Relaxed structures: amorphous Ti67W24Si9 oxide

A learned potential made each cell by melting and quenching, and DFT then relaxed it at 0 K.

A cell of the glass, with its volume free (O69Si3Ti21W7), relaxed in r2SCAN+rVV10:
100
Lattice="10.7487 0 0 0 10.7487 0 0 0 10.7487" pbc="T T T"
Ti 6.884 1.343 0.086
O 0.005 1.983 0.194
O 1.647 6.096 0.676
O 4.119 7.124 0.726
O 10.206 4.536 0.814
O 5.389 2.456 0.863
O 7.882 2.822 0.913
O 2.865 1.14 1.034
O 8.602 9.005 1.212
Ti 6.487 4.087 1.275
O 1.993 8.743 1.265
Ti 3.643 2.814 1.429
Ti 9.853 2.888 1.542
O 4.584 9.803 1.563
W 3.221 5.888 1.7
O 4.664 4.736 1.837
W 2.67 10.296 1.951
O 6.798 0.238 2.11
O 7.112 5.654 2.243
O 9.451 0.988 2.251
O 2.348 4.199 2.359
Ti 8.438 10.253 2.542
O 1.116 0.032 2.733
O 0.383 2.682 2.944
O 6.059 8.18 2.884
O 8.858 3.728 3.122
O 3.754 2.359 3.164
O 2.915 6.725 3.242
O 6.159 3.399 3.424
Ti 5.476 10.267 3.37
W 7.011 6.852 3.578
O 3.431 10.185 3.558
O 8.553 7.687 3.703
Ti 0.032 1.06 3.778
O 9.75 9.954 3.983
Ti 2.204 3.362 4.146
O 0.089 6.692 4.202
O 5.336 1.018 4.307
O 8.162 1.584 4.377
Si 4.987 2.632 4.415
O 7.315 9.985 4.352
W 7.799 3.436 4.508
O 1.49 1.792 4.925
O 7.739 5.326 4.922
Ti 1.752 6.969 4.88
Ti 10.09 8.219 4.891
O 5.872 6.791 5.08
O 1.126 8.657 5.118
O 5.076 9.318 5.075
O 3.772 3.486 5.159
O 1.479 4.764 5.191
W 8.352 0.131 5.605
O 10.117 0.954 5.668
O 6.136 2.886 5.728
O 3.53 7.108 5.87
O 8.683 3.417 6.111
O 9.153 7.112 6.301
W 5.163 8.086 6.281
O 9.167 9.391 6.442
Ti 0.867 1.363 6.818
Ti 8.431 5.23 6.798
O 1.293 6.754 6.831
O 7.375 0.808 6.871
Ti 1.046 4.892 7.022
O 6.84 8.518 6.97
O 1.977 0.025 7.185
O 1.628 3.031 7.332
Si 8.405 8.11 7.431
O 10.073 4.913 7.453
O 3.987 8.932 7.491
O 4.807 0.943 7.555
Ti 5.964 2.384 7.594
Ti 2.986 6.964 7.738
O 6.912 4.484 7.759
O 2.811 5.156 7.93
O 4.986 6.661 7.991
O 10.44 1.235 8.209
O 7.94 6.616 8.21
Ti 3.489 10.675 8.212
O 4.492 3.376 8.281
O 8.773 8.872 8.832
W 2.799 3.405 8.946
Ti 6.389 5.875 8.884
O 2.754 1.633 9.164
O 6.737 2.07 9.221
O 2.232 7.721 9.209
O 1.017 4.404 9.392
Ti 10.268 0.638 9.885
O 3.673 9.816 9.856
O 10.516 6.796 10.102
O 0.418 9.794 10.112
O 6.454 7.854 10.168
Ti 7.791 9.18 10.327
O 8.511 0.388 10.395
Ti 1.023 8.131 10.443
O 6.222 10.291 10.363
O 6.35 4.93 10.466
O 3.189 3.945 10.641
Si 0.406 5.354 10.562
Ti 4.923 8.897 10.746

A cell of the glass, with its volume free (O70Si2Ti21W8), relaxed in r2SCAN+rVV10:
101
Lattice="11.2003 0 0 0 11.2003 0 0 0 11.2003" pbc="T T T"
O 1.406 3.69 0.026
O 0.116 8.031 0.097
Ti 4.694 8.397 0.211
Ti 9.206 5.994 0.537
Ti 9.775 8.936 0.454
O 5.585 9.94 0.711
O 0.365 1.518 1.224
O 8.768 2.703 1.282
Ti 7.334 4.061 1.274
Ti 4.024 5.285 1.34
O 10.865 5.535 1.388
O 2.091 5.923 1.361
O 10.162 10.383 1.434
W 9.53 1.065 1.465
Ti 1.921 2.67 1.487
O 5.761 5.087 1.509
O 6.193 2.507 1.646
O 7.87 0.212 1.71
O 3.716 3.453 1.702
O 4.222 7.344 1.687
O 9.11 7.674 1.727
O 8.272 5.401 2.169
Ti 6.411 10.412 2.208
O 3.025 1.338 2.615
Ti 4.879 2.232 2.714
O 1.248 3.697 2.847
Ti 0.822 5.447 2.811
O 6.876 8.752 2.905
O 3.342 9.518 2.95
O 5.223 0.33 3.096
Ti 7.915 7.254 3.086
O 10.051 1.355 3.16
O 3.703 5.516 3.339
Ti 3.32 7.643 3.343
O 1.67 7.078 3.797
W 3.017 11.111 3.828
O 1.239 0.09 3.866
O 6.645 6.058 4.04
O 5.274 3.495 4.126
O 10.98 5.611 4.319
O 9.667 10.125 4.404
W 5.126 5.281 4.489
O 8.906 7.582 4.518
Ti 10.68 0.389 4.615
O 4.377 7.363 4.798
O 3.798 0.774 5.236
Si 9.554 8.815 5.354
O 2.742 9.815 5.413
Ti 0.701 6.478 5.584
O 9.954 1.585 5.705
O 11.095 8.384 5.744
O 5.905 10.333 5.956
O 1.925 5.156 6.087
O 4.927 5.426 6.245
O 0.415 10.967 6.347
O 1.131 2.645 6.603
O 2.153 7.692 6.576
O 8.558 9.19 6.564
Ti 4.231 10.627 6.594
Ti 3.934 7.219 6.741
W 1.366 9.493 6.893
O 10.709 6.037 6.98
Si 1.826 3.963 7.214
Ti 10.828 1.721 7.287
O 6.761 2.383 7.339
O 4.729 8.704 7.256
Ti 6.89 9.424 7.251
O 3.338 3.682 7.792
O 9.846 3.258 7.898
O 2.639 10.235 7.881
O 4.681 0.548 7.981
O 9.738 0.449 8.142
O 6.966 7.842 8.235
O 3.769 6.252 8.323
W 10.21 4.96 8.355
O 8.564 5.629 8.448
O 0.55 8.819 8.38
O 7.049 10.821 8.417
O 0.93 4.491 8.481
W 6.077 1.568 8.665
O 0.787 1.514 8.934
O 6.085 5.137 8.857
W 4.387 4.67 9.013
Ti 8.663 0.155 9.476
O 5.05 2.847 9.486
Ti 7.214 6.66 9.489
O 1.669 6.633 9.839
O 7.39 1.483 9.98
Ti 1.424 8.399 10.049
O 10.426 5.325 10.208
O 8.925 9.791 10.301
O 0.949 10.348 10.491
W 0.868 0.891 10.594
O 5.793 7.279 10.6
O 8.63 7.282 10.572
O 3.167 8.753 10.551
O 9.997 1.031 10.75
O 3.779 5.001 10.662
O 7.872 4.845 10.961
Ti 1.02 5.443 11.06
O 2.496 1.357 11.165

A cell of the glass, with its volume free (O67Si3Ti20W7), relaxed in r2SCAN+rVV10:
97
Lattice="10.8037 0 0 0 10.8037 0 0 0 10.8037" pbc="T T T"
O 3.518 7.666 0.052
O 10.614 3.178 0.345
O 9.1 9.318 0.46
O 0.418 0.579 0.825
O 9.854 6.706 0.885
O 4.651 10.185 0.891
Ti 6.412 5.578 1.012
O 4.018 2.116 1.138
Ti 1.08 2.246 1.134
O 5.907 3.88 1.274
O 2.051 6.198 1.304
Ti 7.546 1.963 1.619
Si 3.399 7.126 1.599
Ti 10.046 10.317 1.625
Ti 4.063 4.02 1.733
O 0.56 8.792 1.756
O 4.577 6.016 1.873
W 4.35 0.552 2.132
O 8.805 0.798 2.202
O 2.283 3.397 2.317
O 6.062 1.297 2.43
O 7.283 6.209 2.456
O 2.527 0.309 2.575
Ti 10.389 7.142 2.574
O 3.217 8.298 2.672
O 0.205 2.367 3.026
O 7.975 3.165 2.991
O 6.452 8.71 2.991
Ti 1.722 9.352 3.162
O 10.231 5.554 3.405
O 8.959 7.978 3.373
O 4.578 3.872 3.548
Si 7.411 7.477 3.453
O 10.76 10.39 3.519
O 4.664 10.574 3.837
O 0.91 7.732 3.936
Ti 1.741 3.012 4.087
Ti 10.306 1.172 4.22
Ti 5.706 9.303 4.557
Ti 7.929 3.214 4.757
O 1.2 4.481 4.902
Si 10.512 5.17 4.957
O 6.772 7.259 4.974
O 2.035 9.597 5.073
O 8.726 1.469 5.197
Ti 4.958 3.589 5.23
O 6.734 4.604 5.178
O 0.933 1.639 5.274
O 3.204 2.654 5.29
O 9.416 4.071 5.395
O 6.272 2.207 5.518
O 6.879 10.206 5.529
Ti 0.594 8.078 5.758
O 4.418 8.568 5.798
O 10.537 6.459 5.945
O 4.589 5.161 6.196
Ti 6.16 5.974 6.322
O 10.382 9.489 6.315
Ti 7.289 0.863 6.532
O 3.67 0.41 6.579
W 3.126 9.486 6.65
Ti 2.368 1.845 6.806
O 1.845 8.13 7.076
O 1.416 0.227 7.484
O 8.7 0.071 7.551
O 0.991 2.928 7.599
O 7.711 2.441 7.766
O 7.175 5.117 7.841
O 5.843 7.195 7.831
W 10.445 10.544 7.889
O 6.169 0.352 7.999
O 3.464 2.804 7.963
O 3.809 9.202 8.388
O 3.317 6.361 8.743
O 9.476 3.986 8.8
O 10.362 1.333 9.022
Ti 7.185 6.538 9.082
O 8.713 7.456 9.121
O 10.649 9.382 9.149
W 0.14 3.074 9.209
W 7.456 3.509 9.168
Ti 4.574 7.711 9.228
O 5.698 3.236 9.42
O 1.158 4.746 9.483
O 4.101 0.87 9.663
Ti 3.731 2.715 9.716
W 5.665 10.738 9.677
O 5.996 8.972 9.754
O 0.927 7.295 9.901
W 2.171 6.055 10.136
O 1.912 2.354 10.187
O 7.64 5.171 10.359
O 5.778 6.631 10.358
Ti 9.918 7.944 10.379
O 8.045 2.675 10.664
O 3.48 4.445 10.729
O 6.808 0.656 10.777

A cell of the glass, with its volume free (O67Si3Ti20W7), relaxed in r2SCAN+rVV10:
97
Lattice="10.962 0 0 0 10.962 0 0 0 10.962" pbc="T T T"
O 7.61 1.657 0.047
O 4.492 6.108 0.306
O 8.296 9.007 0.276
W 7.826 10.779 0.306
W 3.789 2.169 0.382
O 10.777 7.329 0.432
Ti 4.903 9.266 0.683
O 0.464 1.224 0.796
Ti 6.727 3.068 0.81
O 6.037 10.7 0.794
O 0.943 9.427 0.952
Ti 6.476 6.322 1.065
O 8.358 6.674 1.41
O 5.841 8.023 1.478
O 5.058 2.82 1.584
Ti 2.119 10.763 1.557
O 3.525 9.67 1.763
O 8.616 10.934 1.913
O 2.875 1.627 2.028
Ti 0.39 7.879 2.24
O 7.63 3.441 2.289
O 6.617 5.841 2.813
O 0.757 6.163 2.784
O 9.76 8.209 3.008
O 1.492 3.547 3.18
O 1.479 0.123 3.274
Ti 8.205 6.994 3.326
O 1.691 8.463 3.464
Ti 8.395 10.053 3.604
W 1.862 1.902 3.828
Ti 7.182 4.172 3.972
O 7.474 8.449 4.01
O 7.084 0.226 4.096
O 5.857 2.649 4.137
Ti 1.335 5.184 4.168
O 8.497 5.631 4.55
O 9.68 10.659 4.606
O 3.304 2.066 4.826
O 0.512 1.746 5.003
O 3.157 4.758 5
Si 1.853 8.309 5.05
O 8.127 2.986 5.143
O 10.89 4.753 5.108
O 5.853 4.892 5.056
Ti 6.955 1.623 5.248
Ti 4.643 3.608 5.31
O 1.876 6.724 5.483
O 0.553 9.041 5.742
O 3.195 9.004 5.668
Ti 0.101 10.917 5.842
Ti 9.521 5.302 6.231
O 5.531 2.083 6.57
O 7.421 0.339 6.741
O 1.716 0.395 6.774
Ti 2.933 5.564 6.793
O 10.212 6.833 6.751
O 5.506 9.028 6.964
O 4.397 4.279 7.108
Si 3.859 8.892 7.144
O 1.663 4.396 7.161
O 7.787 5.885 7.333
O 8.326 8.67 7.311
O 10.189 10.493 7.296
Ti 10.458 8.547 7.46
O 9.737 4.072 7.615
W 7.04 9.813 7.61
O 3.518 7.38 7.685
Ti 5.078 2.852 8.123
O 3.522 10.099 8.161
O 3.304 2.225 8.328
O 1.081 8.41 8.292
Ti 2.34 0.534 8.369
O 6.734 3.705 8.549
O 5.427 6.13 8.732
O 0.97 2.043 8.905
Ti 1.933 3.761 8.884
O 3.076 5.282 8.939
W 7.082 5.475 8.895
Si 9.975 4.203 9.204
O 9.904 8.345 9.339
O 6.953 10.277 9.315
O 0.522 4.629 9.592
O 0.928 10.642 9.551
O 8.973 5.384 9.75
W 3.817 6.813 9.793
O 9.766 2.763 9.977
O 4.662 8.475 9.968
O 9.347 0.089 10.065
W 10.798 1.17 10.136
O 5.152 2.303 10.079
O 7.209 7.014 10.136
Ti 0.682 8.586 10.123
O 2.232 7.46 10.377
Ti 8.991 7.339 10.693
O 3.153 0.517 10.785
O 2.68 3.413 10.787
O 6.674 4.713 10.948

A cell of the glass, with its volume free (O67Si3Ti20W7), relaxed in r2SCAN+rVV10:
97
Lattice="11.1842 0 0 0 11.1842 0 0 0 11.1842" pbc="T T T"
Ti 5.297 2.572 0.068
O 9.031 4.245 0.117
O 0.332 4.507 0.137
O 0.621 8.313 0.149
Ti 2.263 3.855 0.183
O 5.929 9.636 0.223
O 0.625 1.507 0.389
Ti 7.357 4.875 0.403
Ti 7.269 7.912 0.351
W 0.756 6.521 0.472
W 2.16 0.788 0.893
O 5.889 1.115 0.96
O 3.372 2.127 0.954
O 8.083 6.486 1.074
W 9.784 1.033 1.168
O 10.72 10.683 1.403
O 6.428 3.902 1.695
Ti 6.581 10.758 1.71
O 2.247 6.897 1.806
O 3.828 9.299 1.789
O 10.992 6.082 1.943
O 8.273 0.439 1.965
O 1.72 3.765 2.016
O 7.428 8.854 1.984
O 10.139 2.549 2.071
Ti 0.014 4.135 2.251
O 1.85 0.098 2.473
W 2.984 8.172 2.845
O 10.126 8.705 3.002
Ti 0.15 10.006 3.093
Si 6.44 4.124 3.323
O 5.918 10.715 3.32
Ti 8.418 8.309 3.561
O 5.833 5.572 3.713
O 1.64 8.974 3.712
O 7.977 4.129 3.873
O 11.13 4.024 4.033
O 5.673 2.893 4.059
O 4.009 7.458 4.067
O 8.817 6.723 4.303
O 10.71 11.055 4.322
O 6.49 8.27 4.473
O 8.406 9.844 4.639
Ti 6.473 9.996 4.968
Ti 5.491 6.595 5.234
O 9.725 2.105 5.342
Ti 8.307 5.287 5.295
Ti 9.228 0.344 5.401
O 7.337 0.717 5.36
Si 10.625 3.445 5.461
Ti 6.366 2.242 5.618
O 4.723 10.373 5.752
O 4.405 5.301 6.038
O 9.795 4.656 6.15
O 6.981 6.191 6.187
O 0.753 3.052 6.359
O 7.277 3.541 6.47
O 4.681 7.768 6.69
O 5.13 1.607 6.785
O 6.914 9.366 6.912
O 2.361 9.311 6.988
W 4.067 9.366 7.114
O 9.433 11.041 7.109
Si 4.204 4.868 7.553
O 2.969 3.801 7.687
O 2.498 1.363 7.867
Ti 4.139 2.203 8.135
W 1.184 2.687 8.134
O 5.35 3.846 8.147
O 9.393 8.326 8.32
Ti 7.347 3.617 8.417
O 11.065 1.556 8.505
O 8.314 2.128 8.482
W 7.752 9.086 8.45
O 0.116 4.161 8.705
O 4.119 6.043 8.666
Ti 9.389 0.615 8.792
O 8.467 4.961 8.858
O 4.506 9.859 8.857
O 7.809 10.704 9.224
O 6.754 8.028 9.466
O 10.532 10.41 9.615
O 4.756 1.705 9.768
O 2.014 2.881 9.888
Ti 10.053 4.826 9.852
Ti 10.354 8.733 10.022
O 10.628 6.573 10.197
O 6.647 3.533 10.339
Ti 4.263 6.091 10.446
O 9.268 1.323 10.709
O 3.786 7.865 10.701
Ti 4.261 9.543 10.695
O 2.256 5.777 10.78
O 8.813 8.741 10.89
O 2.761 10.723 10.922
O 4.124 4.286 11.15
O 5.987 6.261 11.084

A cell of the glass, with its volume free (O70Si2Ti21W8), relaxed in r2SCAN+rVV10:
101
Lattice="10.9543 0 0 0 10.9543 0 0 0 10.9543" pbc="T T T"
Ti 2.845 1.656 0.046
O 10.661 6.552 0.259
O 1.503 0.314 0.416
O 10.335 1.889 0.449
O 7.786 3.204 0.403
Ti 5.159 9.684 0.524
Ti 10.73 10.948 0.526
O 4.245 0.496 0.616
O 5.055 7.804 0.679
O 2.077 7.86 0.802
W 10.809 4.984 1.371
O 8.878 0.238 1.478
O 7.045 6.014 1.47
Ti 10.814 7.829 1.504
O 1.418 4.197 1.556
Ti 8.604 2.208 1.734
O 9.035 8.169 1.653
O 3.54 5.745 1.833
O 2.891 2.11 1.896
Ti 3.626 7.539 1.887
O 6.794 9.332 1.898
O 9.513 3.996 2.123
O 4.022 9.55 2.081
O 10.895 9.858 2.2
W 6.724 7.552 2.44
Ti 3.577 0.416 2.47
Ti 3.191 4.063 2.451
O 0.003 6.349 2.649
O 7.097 1.983 2.695
Ti 8.818 9.785 2.661
O 4.996 3.573 2.843
O 5.147 7.374 3.22
O 2.023 8.101 3.279
O 9.528 1.816 3.501
O 2.126 10.774 3.459
O 4.775 0.997 3.618
O 1.07 2.482 3.749
O 7.783 7.645 3.853
W 1.077 9.399 4.007
W 5.864 2.514 4.065
O 2.816 4.434 4.138
O 10.257 8.657 4.154
O 8.237 10.42 4.228
O 7.272 3.558 4.73
O 9.048 5.613 4.678
W 10.753 1.961 4.757
O 0.282 0.151 5.127
Ti 9.485 7.252 5.233
O 6.421 1.182 5.447
O 4.754 3.216 5.408
O 10.236 3.447 5.746
Ti 8.584 4.267 5.728
O 5.278 6.757 5.715
O 1.533 9.04 5.73
Ti 3.173 4.015 5.897
Ti 7.58 10.95 5.858
O 6.511 9.313 6.023
O 0.136 6.728 6.092
O 9.055 1.209 6.212
O 1.878 2.8 6.214
O 2.674 5.72 6.604
O 8.598 7.534 6.753
W 5.436 8.082 6.783
O 2.655 0.366 6.925
Ti 0.985 10.455 6.878
O 3.776 8.683 7.172
O 7.914 4.968 7.276
O 10.069 9.901 7.371
W 1.203 6.245 7.533
O 0.413 1.183 7.571
Ti 2.153 2.054 7.914
O 3.586 3.403 7.9
O 7.716 0.195 8.034
Ti 9.496 0.979 7.985
O 0.575 4.75 8.057
O 5.286 10.552 8.057
Ti 7.897 6.522 8.211
O 6.205 7.292 8.254
Ti 3.531 10.302 8.315
O 10.783 7.461 8.49
O 1.521 9.634 8.536
O 9.588 2.516 8.913
Si 6.397 0.344 8.989
O 2.229 6.943 9.001
W 10.017 9.003 9.025
O 3.304 1.061 9.176
O 6.02 1.906 9.171
Ti 4.821 3.282 9.3
O 8.41 8.44 9.319
O 1.293 2.489 9.658
O 9.925 10.865 9.688
O 5.839 4.712 9.772
O 8.31 5.819 9.842
Ti 2.036 8.421 10.027
O 3.664 9.336 10
Si 10.69 2.808 10.077
O 6.433 10.453 10.365
O 10.514 4.312 10.572
O 3.769 3.255 10.735
O 0.101 9.008 10.688
Ti 7.23 4.878 10.912
